Relaxed point defects in Zr6Nb2O17 (C2)

Each is one defect in a periodic cell, named by the atoms that it adds and removes. Nearby atoms may have rearranged, and its site needn't be the most stable one. Unless it was free, the lattice is the bulk crystal's, which may come from another functional.

Nb in place of one O atom (Nb17O135Zr48, charge +7), loosely relaxed in r2SCAN:
200
Lattice="0 10.4991 0 -1.0421 5.2495 9.9058 20.24 2.6248 4.9871" pbc="T T T"
O 1.129 9.883 1.307
O 1.377 7.4 1.407
O 1.367 2.234 1.462
O 2.183 4.709 1.55
O 3.685 10.187 1.576
O 6.326 4.953 1.684
O 6.422 10.166 1.756
O 3.96 2.887 1.87
O 3.863 7.607 1.969
O 6.412 2.222 2.267
O 6.429 7.532 2.251
O 8.82 2.231 2.618
O 8.84 7.484 2.614
O 11.365 2.318 2.879
Zr 2.411 6.356 2.868
O 11.363 7.557 2.888
Zr 2.006 10.531 2.949
Nb 2.28 2.98 2.969
Zr 5.109 9.06 3.055
Zr 5.352 3.833 3.233
Nb 7.514 6.1 3.271
Nb 7.549 11.285 3.306
Zr 9.978 3.753 3.637
O 0.584 6.455 3.64
O 0.563 11.774 3.627
Zr 9.994 9.023 3.672
O 0.749 3.789 3.918
O 5.431 5.774 3.883
O 0.806 9.114 3.913
O 5.512 10.938 3.911
O 7.492 4.203 4.04
O 3.21 4.452 3.981
Zr 12.417 5.965 3.983
Zr 12.423 11.215 3.983
O 7.76 9.474 4.104
O 3.291 9.554 4.124
Zr 14.943 3.693 4.285
Zr 14.944 8.929 4.276
O 3 12.289 4.276
O 10.097 5.665 4.397
O 10.128 10.951 4.4
Nb 17.465 5.909 4.547
Nb 17.433 11.156 4.551
O 2.972 7.088 4.687
O 12.1 4.045 4.865
O 5.488 8.276 4.877
O 12.098 9.299 4.866
O 5.397 2.987 4.994
O 14.314 5.53 5.066
O 7.644 6.703 5.057
O 14.316 10.77 5.061
O 7.611 11.976 5.083
O 16.704 4.296 5.438
O 16.715 9.524 5.431
O 9.541 3.086 5.479
O 9.603 8.311 5.52
Nb 2.14 3.681 5.717
O 19.124 6.264 5.702
Zr 4.801 6.52 5.672
Nb 2.236 8.789 5.651
O 19.012 11.442 5.694
Zr 4.839 11.633 5.67
O 11.983 6.802 5.798
O 11.992 12.058 5.802
Zr 7.383 8.654 5.944
Zr 7.345 3.405 5.974
O 16.63 6.842 6.05
O 14.28 8.178 6.031
O 16.565 12.086 6.043
O 14.282 13.436 6.046
O 0.902 10.164 6.225
O 0.823 4.922 6.282
Zr 9.798 6.381 6.257
Zr 9.796 11.652 6.26
O 19.071 3.627 6.384
O 19.157 8.862 6.409
O 0.875 12.858 6.412
O 3.353 5.052 6.537
O 0.858 7.578 6.467
Nb 12.234 8.601 6.644
O 3.377 10.274 6.575
Nb 12.242 13.859 6.644
O 5.92 4.93 6.717
O 5.979 10.17 6.691
O 3.319 12.974 6.846
Zr 14.675 6.292 6.891
Zr 14.648 11.533 6.891
O 8.397 4.963 7.041
O 3.327 7.749 7.048
O 8.42 10.209 7.046
O 5.903 7.499 7.223
Zr 17.233 8.538 7.183
Zr 17.172 13.73 7.181
O 10.942 4.817 7.315
O 10.944 10.074 7.323
O 5.897 12.743 7.252
Zr 19.844 10.619 7.432
Zr 19.566 5.3 7.471
O 8.321 7.47 7.566
Zr 1.923 11.466 7.643
O 8.326 12.736 7.565
O 13.362 4.758 7.681
Zr 1.908 6.194 7.693
O 13.363 9.993 7.684
O 10.855 7.565 7.838
O 10.845 12.817 7.825
O 15.927 4.879 7.968
O 15.941 10.13 7.961
Zr 4.603 14.364 7.999
Zr 4.694 9.101 8.06
O 13.315 7.414 8.169
O 13.303 12.665 8.174
Nb 7.029 6.056 8.255
O 18.385 6.943 8.278
Nb 7.053 11.316 8.258
O 18.405 12.204 8.288
O 15.904 7.436 8.487
O 0.088 11.598 8.516
O 15.88 12.666 8.495
O 0.085 6.386 8.592
Zr 9.467 9.014 8.618
Zr 9.474 14.275 8.625
O 18.336 9.621 8.694
O 18.262 14.832 8.723
O 4.992 10.985 8.835
O 2.564 14.926 8.813
O 4.962 5.686 8.929
Zr 11.906 5.969 8.938
Zr 11.902 11.219 8.935
O 0.042 9.032 8.997
O 7.14 9.467 9.035
O 2.699 9.801 8.969
O 0.105 14.188 8.965
O 7.229 14.734 9.054
Zr 14.443 8.937 9.233
Zr 14.422 14.194 9.235
O 9.542 10.947 9.346
O 9.626 5.699 9.352
Nb 16.934 5.913 9.532
O 2.472 7.045 9.519
Nb 16.967 11.156 9.492
O 2.503 12.371 9.455
Zr 19.498 8.044 9.762
O 4.928 8.208 9.824
O 11.553 9.311 9.819
Zr 19.526 13.237 9.828
O 4.934 13.581 9.828
O 11.59 14.544 9.815
O 13.794 5.529 10.022
O 7.159 6.726 10.03
Nb 1.592 8.695 9.982
O 13.79 10.77 10.017
O 7.083 11.995 10.045
Nb 1.626 13.985 10.249
O 16.203 9.537 10.385
O 16.174 14.791 10.391
O 9.057 8.348 10.479
Zr 4.331 11.837 10.533
O 9.085 13.572 10.477
O 18.591 6.245 10.641
Zr 4.226 6.451 10.662
O 18.605 11.481 10.662
O 11.451 12.05 10.749
O 11.473 6.814 10.758
Zr 6.806 8.647 10.884
Zr 6.861 13.945 10.902
O 16.082 6.843 11.012
O 13.757 8.187 10.985
O 16.104 12.083 10.994
O 13.762 13.425 10.99
Zr 9.267 6.408 11.207
Zr 9.254 11.64 11.22
O 18.589 8.892 11.347
O 18.587 14.143 11.35
Nb 11.71 8.611 11.591
Nb 11.704 13.85 11.595
Zr 14.13 6.294 11.848
Zr 14.142 11.538 11.837
O 7.817 10.211 12.013
O 7.883 15.47 11.993
Zr 16.684 8.529 12.143
Zr 16.679 13.766 12.122
O 10.401 10.072 12.268
O 10.417 15.32 12.267
Zr 19.242 10.575 12.438
Zr 19.262 15.857 12.457
O 12.832 10.003 12.633
O 12.834 15.247 12.631
O 15.407 10.131 12.919
O 15.405 15.371 12.91
O 12.78 7.418 13.125
O 12.779 12.66 13.116
O 17.846 12.201 13.217
O 17.848 17.43 13.211
O 15.356 7.439 13.439
O 15.361 12.675 13.437
O 17.794 9.608 13.659
O 17.796 14.844 13.658
Zr 18.94 13.323 14.65
Zr 18.997 7.95 14.689

Nb in place of one O atom (Nb17O135Zr48, charge -1), loosely relaxed in r2SCAN:
200
Lattice="0 10.4991 0 -1.0421 5.2495 9.9058 20.24 2.6248 4.9871" pbc="T T T"
O 1.301 1.977 1.241
O 1.287 7.223 1.234
O 3.74 4.928 1.406
O 3.767 10.155 1.426
O 1.242 4.539 1.491
O 1.254 9.803 1.482
O 6.287 4.858 1.564
O 6.32 9.975 1.702
O 3.743 2.351 1.885
O 3.719 7.59 1.893
O 6.336 2.138 2.081
O 6.299 7.406 2.243
O 8.768 4.647 2.344
O 8.819 7.341 2.581
Zr 2.344 6.041 2.655
Zr 2.374 11.302 2.651
O 11.315 2.321 2.91
Zr 4.949 3.794 2.917
O 11.409 7.566 2.908
Zr 4.93 8.936 2.992
Nb 7.402 11.035 3.224
Nb 7.391 5.9 3.387
Nb 7.616 3.072 3.516
O 0.56 6.326 3.53
O 0.595 11.582 3.546
Zr 10.002 8.96 3.692
O 3.056 9.608 3.844
Zr 10.251 3.911 3.875
O 3.095 4.387 3.872
O 5.477 10.797 3.938
O 5.481 5.58 3.98
Zr 12.575 6.031 4.037
Zr 12.485 11.219 4.004
O 0.618 3.682 4.084
O 0.594 8.922 4.082
Zr 14.996 3.744 4.327
Zr 14.984 9.027 4.338
O 8.003 9.407 4.328
O 2.97 7.05 4.428
O 3.034 12.325 4.415
O 10.495 5.825 4.53
O 10.35 10.851 4.486
Nb 17.524 6.006 4.567
Nb 17.523 11.261 4.562
O 5.68 2.915 4.713
O 8.284 4.547 4.787
O 5.437 8.177 4.805
O 12.367 4.063 4.854
O 12.468 9.286 4.854
O 14.491 5.623 5.025
O 14.45 10.906 5.018
O 7.88 6.879 5.119
O 7.943 12.078 5.051
Nb 2.102 3.462 5.344
Nb 2.084 8.705 5.337
O 16.761 4.336 5.432
O 16.756 9.612 5.435
Zr 4.607 6.405 5.628
O 10.211 8.281 5.605
Zr 4.657 11.664 5.586
O 10.196 3.039 5.721
O 19.076 6.273 5.763
O 19.066 11.528 5.766
O 12.221 11.972 5.917
O 12.42 6.746 5.975
Zr 7.213 8.617 5.994
O 16.64 6.899 6.086
O 16.624 12.175 6.074
O 14.34 13.522 6.106
Zr 7.25 3.378 6.201
O 0.771 7.248 6.195
O 14.446 8.311 6.159
O 0.8 12.505 6.202
Zr 9.725 6.378 6.307
O 3.249 10.199 6.347
Zr 9.825 11.603 6.278
O 19.102 3.675 6.404
O 0.728 4.566 6.426
O 3.233 4.937 6.387
O 19.083 8.918 6.392
O 0.735 9.821 6.418
Nb 12.232 8.592 6.633
O 5.804 4.812 6.727
O 5.819 10.113 6.661
Nb 12.201 13.829 6.664
O 3.194 7.636 6.844
O 3.239 12.887 6.82
Zr 14.64 6.382 6.893
Zr 14.661 11.62 6.888
O 8.361 10.199 7.018
O 8.343 4.967 7.219
O 5.759 7.384 7.17
Zr 17.244 8.611 7.215
O 5.771 12.653 7.18
Zr 17.261 13.874 7.222
O 10.903 4.849 7.365
Zr 19.927 5.391 7.439
O 10.908 10.071 7.377
Zr 19.9 10.631 7.444
Zr 1.824 6.066 7.605
O 8.236 7.492 7.57
Zr 1.85 11.314 7.604
O 8.279 12.707 7.605
O 13.324 4.785 7.709
O 13.331 10.047 7.694
O 10.791 7.503 7.891
Zr 4.401 9.029 7.925
O 15.91 4.959 7.971
O 15.913 10.211 7.977
O 10.822 12.761 7.958
Zr 4.379 14.232 8.015
Nb 6.892 5.985 8.248
O 13.274 7.509 8.244
Nb 6.922 11.247 8.213
O 13.287 12.729 8.208
O 18.399 7.099 8.366
O 18.401 12.346 8.358
O 0.035 6.32 8.471
O 15.876 7.494 8.501
O 0.053 11.564 8.471
O 15.879 12.751 8.491
Zr 9.415 9.003 8.623
O 18.337 9.773 8.672
Zr 9.452 14.265 8.708
O 18.353 15.024 8.677
O 2.535 9.613 8.784
O 4.902 10.865 8.813
O 2.533 14.875 8.811
O 4.905 5.582 8.866
O 7.176 9.44 8.945
Zr 11.889 5.99 8.966
O 0.086 8.921 9.042
Zr 11.9 11.221 8.966
O 0.083 14.172 9.041
O 7.182 14.67 9.12
Zr 14.468 9.013 9.232
Zr 14.467 14.262 9.231
O 2.413 7.032 9.389
O 9.552 10.88 9.426
O 2.439 12.318 9.361
O 9.62 5.662 9.469
Nb 17.002 6.006 9.499
Nb 17.004 11.256 9.496
O 4.837 8.154 9.661
O 4.894 13.419 9.759
O 11.545 14.565 9.849
Zr 19.641 8.026 9.888
O 11.535 9.305 9.858
Zr 19.644 13.278 9.876
O 13.767 5.578 10.042
O 7.091 6.643 10.006
O 13.766 10.821 10.044
O 7.076 11.869 10.006
Nb 1.575 8.68 10.287
Nb 1.563 13.927 10.302
O 16.187 9.631 10.4
O 16.19 14.875 10.398
Zr 4.111 6.369 10.546
O 8.941 8.287 10.472
O 9.053 13.493 10.505
Zr 4.153 11.645 10.554
O 18.534 6.279 10.723
Zr 6.677 8.573 10.696
O 18.533 11.53 10.717
O 11.434 6.838 10.796
O 11.424 12.075 10.77
Zr 6.748 13.772 10.921
O 16.087 6.939 11.012
O 13.737 8.232 10.979
O 16.09 12.194 11.01
O 13.731 13.47 10.958
Zr 9.203 6.407 11.279
O 18.565 8.935 11.331
Zr 9.253 11.601 11.276
O 18.576 14.181 11.332
Nb 11.736 8.619 11.619
Nb 11.73 13.871 11.613
Zr 14.198 6.357 11.853
Zr 14.224 11.606 11.852
O 7.835 15.412 11.988
Zr 16.755 8.626 12.185
Zr 16.76 13.879 12.19
O 10.445 10.103 12.28
O 10.395 15.296 12.301
Zr 19.384 10.644 12.402
Zr 19.401 15.888 12.397
O 12.877 10.055 12.635
O 12.854 15.312 12.612
O 15.438 10.201 12.932
O 15.422 15.451 12.933
O 12.789 7.461 13.125
O 12.846 12.727 13.117
O 17.881 7.098 13.319
O 17.889 12.343 13.316
O 15.366 7.515 13.441
O 15.383 12.771 13.454
O 17.847 9.769 13.638
O 17.849 15.023 13.632
Zr 19.128 8.031 14.847
Zr 19.132 13.281 14.846

Nb in place of one O atom (Nb17O135Zr48, charge +2, atomic moments summing to 0.9 μB), loosely relaxed in r2SCAN:
200
Lattice="0 10.4991 0 -1.0421 5.2495 9.9058 20.24 2.6248 4.9871" pbc="T T T"
O 1.315 10.021 1.313
O 1.37 4.815 1.405
O 1.329 7.503 1.418
O 1.34 2.217 1.482
O 3.851 10.28 1.485
O 3.814 4.827 1.649
O 6.47 4.935 1.695
O 6.436 10.126 1.753
O 3.838 7.729 1.904
O 6.323 2.23 2.231
O 6.403 7.476 2.22
O 8.788 2.22 2.578
O 8.844 7.501 2.577
Zr 2.403 6.336 2.67
Zr 2.326 11.169 2.716
Nb 2.448 3.5 2.778
O 11.355 2.3 2.883
O 11.369 7.548 2.89
Zr 5.047 9.062 3.039
Zr 5.259 3.912 3.116
Nb 7.571 6.08 3.257
Nb 7.507 11.275 3.271
Zr 9.962 3.754 3.641
O 0.597 6.334 3.599
O 0.531 11.534 3.61
Zr 9.988 9.023 3.668
O 5.631 5.757 3.928
O 3.146 9.687 3.923
O 5.51 10.918 3.914
O 0.707 3.643 4.03
Zr 12.432 5.941 3.99
Zr 12.433 11.202 3.994
O 7.718 4.22 4.074
O 0.647 8.925 4.074
O 7.787 9.484 4.125
O 3.379 4.683 4.206
Zr 14.982 3.68 4.309
Zr 14.972 8.925 4.308
O 10.151 5.667 4.386
O 10.171 10.94 4.397
O 2.942 12.506 4.357
O 2.961 7.184 4.494
Nb 17.509 5.902 4.593
Nb 17.505 11.134 4.6
O 5.458 8.242 4.827
O 5.478 2.983 4.879
O 12.111 4.029 4.874
O 12.126 9.285 4.864
O 7.766 6.747 5.039
O 7.677 11.971 5.04
O 14.307 5.51 5.095
O 14.311 10.764 5.089
O 9.607 3.069 5.502
O 16.698 4.278 5.475
O 9.675 8.334 5.537
Nb 2.127 8.832 5.453
O 16.694 9.52 5.475
Nb 2.161 3.571 5.579
Zr 4.63 6.432 5.569
Zr 4.748 11.695 5.621
O 19.054 6.191 5.779
O 11.982 6.785 5.806
O 19.049 11.449 5.765
O 11.99 12.041 5.815
Zr 7.325 3.392 5.933
Zr 7.297 8.631 5.93
O 14.26 8.161 6.047
O 16.592 6.841 6.081
O 16.581 12.077 6.083
O 14.27 13.414 6.052
O 0.845 4.888 6.245
Zr 9.779 6.396 6.237
Zr 9.782 11.641 6.25
O 0.815 10.097 6.306
O 19.083 3.58 6.42
O 0.823 7.523 6.418
O 19.102 8.857 6.441
O 3.32 10.302 6.407
O 0.854 12.8 6.454
O 3.329 5.035 6.607
Nb 12.225 8.581 6.642
O 5.897 4.866 6.695
O 5.899 10.135 6.682
Nb 12.238 13.839 6.652
Zr 14.696 6.279 6.921
O 3.27 7.737 6.883
Zr 14.684 11.523 6.918
O 3.327 12.938 6.864
O 8.38 4.966 7.02
O 8.38 10.208 7.02
O 5.819 7.432 7.158
Zr 17.264 8.505 7.227
O 5.865 12.705 7.19
Zr 17.23 13.738 7.222
O 10.931 4.808 7.316
O 10.935 10.057 7.319
Zr 19.753 5.251 7.537
O 8.274 7.476 7.54
Zr 19.835 10.577 7.547
O 8.299 12.724 7.541
Zr 1.876 6.193 7.632
O 13.36 4.736 7.701
O 13.358 9.979 7.695
Zr 1.897 11.41 7.663
O 10.833 7.543 7.849
O 10.836 12.8 7.839
O 15.929 4.857 7.999
Zr 4.517 9.081 7.971
O 15.934 10.103 7.996
Zr 4.536 14.308 7.993
Nb 6.965 6.036 8.189
O 13.303 7.398 8.181
Nb 6.992 11.291 8.22
O 13.303 12.649 8.185
O 18.397 6.911 8.322
O 18.375 12.158 8.325
O 15.895 7.412 8.53
O 15.877 12.659 8.525
O 0.078 6.317 8.566
Zr 9.439 9.008 8.596
O 0.063 11.548 8.554
Zr 9.443 14.269 8.602
O 18.33 9.588 8.763
O 2.656 9.754 8.781
O 18.291 14.819 8.757
O 2.57 14.908 8.845
O 4.979 5.642 8.888
Zr 11.903 5.948 8.948
O 4.998 10.934 8.865
Zr 11.908 11.194 8.943
O 0.031 8.917 9.013
O 7.232 9.475 9.045
O 0.098 14.162 9.011
O 7.238 14.729 9.052
Zr 14.453 8.924 9.253
Zr 14.452 14.183 9.26
O 9.637 5.677 9.36
O 9.645 10.916 9.35
O 2.519 7.066 9.467
Nb 16.973 11.138 9.548
O 2.456 12.333 9.468
Nb 16.99 5.888 9.562
Zr 19.574 7.977 9.813
O 4.895 8.261 9.785
O 11.6 9.278 9.83
O 4.924 13.481 9.798
O 11.6 14.532 9.826
Zr 19.566 13.174 9.851
O 13.79 5.518 10.047
O 7.101 6.725 9.98
O 13.793 10.76 10.041
O 7.176 11.98 9.989
Nb 1.643 8.697 10.121
Nb 1.636 14.056 10.3
O 16.178 9.521 10.428
O 16.174 14.777 10.433
O 9.074 8.306 10.452
O 9.112 13.568 10.457
Zr 4.246 6.425 10.576
Zr 4.202 11.708 10.562
O 18.574 6.201 10.702
O 18.529 11.443 10.725
O 11.463 6.793 10.765
O 11.468 12.039 10.761
Zr 6.791 8.645 10.852
Zr 6.809 13.898 10.873
O 16.089 6.83 11.045
O 13.758 8.16 11.001
O 16.076 12.088 11.036
O 13.748 13.412 11.001
Zr 9.259 6.391 11.203
Zr 9.279 11.644 11.193
O 18.588 8.842 11.374
O 18.58 14.109 11.386
Nb 11.728 8.586 11.603
Nb 11.722 13.837 11.603
Zr 14.178 11.528 11.869
Zr 14.181 16.774 11.875
O 7.882 10.211 11.972
O 7.868 15.46 11.98
Zr 16.739 8.509 12.182
Zr 16.742 13.756 12.195
O 10.425 10.051 12.267
O 10.421 15.308 12.271
Zr 19.302 10.564 12.485
Zr 19.305 15.8 12.515
O 12.851 9.982 12.654
O 12.847 15.233 12.651
O 15.418 10.11 12.95
O 15.417 15.354 12.951
O 12.79 7.398 13.136
O 12.789 12.643 13.135
O 17.855 12.182 13.293
O 17.866 17.414 13.268
O 15.373 7.416 13.477
O 15.362 12.665 13.475
O 17.806 9.588 13.702
O 17.805 14.838 13.723
Zr 19.057 7.936 14.758
Zr 19.094 13.2 14.821

Nb in place of one O atom (Nb17O135Zr48, charge +4, atomic moments summing to 0.8 μB), loosely relaxed in r2SCAN:
200
Lattice="0 10.4991 0 -1.0421 5.2495 9.9058 20.24 2.6248 4.9871" pbc="T T T"
O 1.119 2.339 1.297
O 1.204 9.97 1.324
O 1.371 7.445 1.411
O 2.239 4.695 1.516
O 3.752 10.144 1.578
O 6.314 4.891 1.694
O 6.438 10.113 1.746
O 3.97 2.767 1.785
O 3.876 7.548 2.001
O 6.436 7.472 2.229
O 6.414 2.17 2.264
O 8.826 2.21 2.602
O 8.842 7.461 2.602
Zr 2.388 6.303 2.841
O 11.364 2.311 2.89
O 11.366 7.549 2.891
Nb 2.222 2.975 2.97
Zr 2.165 10.623 2.984
Zr 5.133 8.999 3.055
Zr 5.255 3.767 3.174
Nb 7.522 6.045 3.282
Nb 7.552 11.249 3.302
Zr 9.961 3.748 3.646
O 0.57 6.533 3.638
O 0.634 11.855 3.614
Zr 9.992 9.003 3.676
O 0.604 3.913 3.927
O 3.298 4.449 3.913
O 5.527 5.691 3.923
O 0.824 9.205 3.939
O 5.574 10.861 3.941
Zr 12.421 5.966 3.988
Zr 12.427 11.218 3.989
O 7.635 4.176 4.064
O 7.794 9.436 4.117
O 3.33 9.461 4.129
Zr 14.953 3.723 4.296
Zr 14.961 8.963 4.292
O 3.117 12.177 4.338
O 10.141 5.659 4.399
O 10.159 10.933 4.398
Nb 17.462 5.966 4.564
Nb 17.475 11.218 4.564
O 2.957 7.02 4.661
O 5.477 2.924 4.934
O 12.131 4.045 4.869
O 5.518 8.182 4.851
O 12.118 9.299 4.865
O 14.311 5.556 5.072
O 7.728 6.688 5.055
O 14.319 10.798 5.076
O 7.708 11.948 5.075
O 16.691 4.345 5.447
O 16.727 9.572 5.436
O 9.6 3.08 5.508
Nb 2.059 3.525 5.521
O 9.644 8.313 5.54
Nb 2.181 8.756 5.616
Zr 4.745 11.613 5.642
Zr 4.742 6.425 5.655
O 19.051 6.361 5.707
O 19.042 11.503 5.717
O 11.988 6.803 5.809
O 11.998 12.058 5.811
Zr 7.338 8.615 5.949
Zr 7.338 3.366 5.965
O 14.262 8.207 6.036
O 16.585 6.9 6.06
O 16.582 12.129 6.061
O 14.283 13.455 6.052
O 0.728 4.853 6.318
Zr 9.782 6.379 6.255
O 0.836 10.077 6.305
Zr 9.783 11.638 6.252
O 0.807 12.71 6.337
O 19.039 3.662 6.4
O 0.816 7.509 6.387
O 19.162 8.922 6.419
O 3.325 4.97 6.476
Nb 12.222 8.603 6.647
O 3.32 10.208 6.555
Nb 12.236 13.858 6.647
O 5.903 4.857 6.712
O 5.918 10.096 6.703
Zr 14.673 6.326 6.901
Zr 14.664 11.56 6.904
O 3.284 12.87 6.901
O 8.381 4.95 7.041
O 3.284 7.674 6.996
O 8.39 10.197 7.039
O 5.857 7.435 7.202
Zr 17.25 8.588 7.201
O 5.864 12.685 7.217
Zr 17.194 13.794 7.205
O 10.934 4.812 7.316
O 10.931 10.066 7.321
Zr 19.612 5.394 7.469
Zr 19.862 10.688 7.467
Zr 1.872 6.084 7.596
O 8.291 7.455 7.562
O 8.306 12.711 7.563
O 13.355 4.774 7.684
O 13.354 10.014 7.687
Zr 1.908 11.41 7.683
O 10.836 7.555 7.849
O 10.837 12.806 7.835
Zr 4.515 14.301 7.945
O 15.921 4.917 7.976
Zr 4.582 9.037 8.047
O 15.936 10.165 7.968
Nb 6.983 6.018 8.248
O 13.3 7.437 8.175
Nb 7.001 11.276 8.226
O 13.301 12.683 8.179
O 18.338 7.016 8.299
O 18.426 12.278 8.311
O 15.877 7.481 8.495
O 0.073 11.691 8.544
O 15.885 12.702 8.508
O 0.108 6.486 8.611
Zr 9.445 9.009 8.614
Zr 9.458 14.265 8.616
O 18.337 9.697 8.7
O 18.285 14.897 8.742
O 2.58 14.886 8.832
O 4.976 5.624 8.916
Zr 11.902 5.971 8.944
O 2.615 9.693 8.942
O 4.966 10.908 8.851
Zr 11.897 11.219 8.941
O -0.002 9.127 8.967
O 0.113 14.261 8.987
O 7.205 9.462 9.061
O 7.268 14.714 9.068
Zr 14.445 8.969 9.242
Zr 14.426 14.225 9.241
O 9.663 5.675 9.367
O 9.615 10.928 9.36
Nb 16.941 5.97 9.534
O 2.504 6.962 9.45
Nb 16.99 11.207 9.508
O 2.475 12.333 9.5
Zr 19.545 8.074 9.8
O 4.964 8.165 9.797
O 11.589 9.302 9.824
Zr 19.586 13.327 9.841
O 4.94 13.516 9.791
O 11.626 14.539 9.821
O 13.795 5.558 10.028
O 7.18 6.701 10.017
Nb 1.492 8.517 10.012
O 13.791 10.8 10.024
O 7.113 11.968 10.008
Nb 1.61 13.995 10.272
O 16.198 9.582 10.392
O 16.165 14.833 10.394
O 9.087 8.324 10.476
Zr 4.291 11.8 10.531
O 9.106 13.554 10.472
Zr 4.207 6.416 10.647
O 18.545 6.284 10.665
O 18.599 11.549 10.661
O 11.482 6.811 10.772
O 11.474 12.052 10.765
Zr 6.794 8.616 10.879
Zr 6.85 13.903 10.889
O 16.071 6.895 11.024
O 13.756 8.211 10.993
O 16.101 12.124 11.011
O 13.772 13.452 10.999
Zr 9.271 6.394 11.21
Zr 9.262 11.631 11.216
O 18.574 8.949 11.367
O 18.577 14.182 11.358
Nb 11.714 8.612 11.598
Nb 11.718 13.853 11.603
Zr 14.155 11.563 11.845
Zr 14.15 6.324 11.858
O 7.822 10.199 11.988
O 7.888 15.446 11.993
Zr 16.69 13.826 12.126
Zr 16.712 8.58 12.162
O 10.401 10.062 12.27
O 10.425 15.309 12.269
Zr 19.269 10.652 12.437
Zr 19.319 15.92 12.445
O 12.833 10.02 12.638
O 12.844 15.265 12.641
O 15.405 10.165 12.924
O 15.411 15.419 12.925
O 12.785 7.435 13.133
O 12.784 12.68 13.125
O 17.871 7.017 13.25
O 17.824 12.27 13.214
O 15.355 12.721 13.443
O 15.364 7.48 13.456
O 17.805 9.693 13.676
O 17.805 14.922 13.651
Zr 18.941 13.378 14.643
Zr 19.043 8.05 14.75
